Relaxed structures: bilayer PtTeSe

The layers stand free in vacuum.

One layer alone (1 Pt, 1 Se and 1 Te atoms), relaxed in r2SCAN+rVV10:
3
Lattice="3.8625 0 0 -1.9312 3.345 0 0 0 22.68" pbc="T T F"
Se 1.931 1.115 12.598
Pt 0 2.23 13.891
Te 0 0 15.291
